Relaxed crystal structures

PrNbO4 (C2/c), relaxed in r2SCAN:
{"group": "C2/c", "cell": {"a": 7.383, "b": 11.473, "c": 5.238, "beta": 132.1}, "sites": [["Pr", "4e", 0, 0.1281, 0.25], ["Nb", "4e", 0, 0.6098, 0.25], ["O", "8f", 0.1516, 0.2932, 0.6595], ["O", "8f", 0.2419, 0.4658, 0.1786]]}

BaNb2O6 (Fd-3m), relaxed in r2SCAN:
{"group": "Fd-3m", "origin": 2, "cell": {"a": 10.33}, "sites": [["Ba", "8b", 0.375, 0.375, 0.375], ["Nb", "16c", 0, 0, 0], ["O", "48f", 0.3213, 0.125, 0.125]]}

RaNb2O6 (Fd-3m), relaxed in r2SCAN:
{"group": "Fd-3m", "origin": 2, "cell": {"a": 10.362}, "sites": [["Ra", "8b", 0.375, 0.375, 0.375], ["Nb", "16c", 0, 0, 0], ["O", "48f", 0.3201, 0.125, 0.125]]}

Sr3NiNb2O9 (P-3c1), relaxed in r2SCAN:
{"group": "P-3c1", "cell": {"a": 5.646, "c": 13.77}, "sites": [["Sr", "2a", 0, 0, 0.25], ["Sr", "4d", "1/3", "2/3", 0.0826], ["Ni", "2b", 0, 0, 0], ["Nb", "4d", "1/3", "2/3", 0.8405], ["O", "6f", 0.4571, 0, 0.25], ["O", "12g", 0.2146, 0.8755, 0.9146]]}

Ba2SrNiNb2O9 (P-3m1), relaxed in r2SCAN:
{"group": "P-3m1", "cell": {"a": 5.705, "c": 7.064}, "sites": [["Sr", "1a", 0, 0, 0], ["Ba", "2d", "1/3", "2/3", 0.6637], ["Ni", "1b", 0, 0, 0.5], ["Nb", "2d", "1/3", "2/3", 0.1772], ["O", "3e", 0.5, 0, 0], ["O", "6i", 0.1687, 0.8313, 0.3229]]}

Mg3NiNb2O9 (P321), relaxed in r2SCAN:
{"group": "P321", "cell": {"a": 5.144, "c": 13.964}, "sites": [["Nb", "2c", 0, 0, 0.1082], ["Nb", "2c", 0, 0, 0.3915], ["Ni", "2d", "1/3", "2/3", 0.2634], ["Mg", "2d", "1/3", "2/3", 0.7639], ["Mg", "2d", "1/3", "2/3", 0.0593], ["Mg", "2d", "1/3", "2/3", 0.5568], ["O", "3e", 0.2898, 0, 0], ["O", "3f", 0.7111, 0, 0.5], ["O", "6g", 0.3475, 0.3189, 0.834], ["O", "6g", 0.6525, 0.677, 0.6654]]}

Ba3NiNb2O9 (P63/mmc), relaxed in PBEsol:
{"group": "P6_3/mmc", "cell": {"a": 5.794, "c": 14.126}, "sites": [["Ba", "2b", 0, 0, 0.25], ["Ba", "4f", "1/3", "2/3", 0.9027], ["Ni", "2a", 0, 0, 0], ["Nb", "4f", "1/3", "2/3", 0.1476], ["O", "6h", 0.485, 0.97, 0.25], ["O", "12k", 0.1677, 0.3354, 0.0824]]}

Ba3PdNb2O9 (P-3m1), relaxed in r2SCAN:
{"group": "P-3m1", "cell": {"a": 5.84, "c": 7.21}, "sites": [["Ba", "1a", 0, 0, 0], ["Ba", "2d", "1/3", "2/3", 0.6629], ["Pd", "1b", 0, 0, 0.5], ["Nb", "2d", "1/3", "2/3", 0.1717], ["O", "3e", 0.5, 0, 0], ["O", "6i", 0.1749, 0.8251, 0.3173]]}
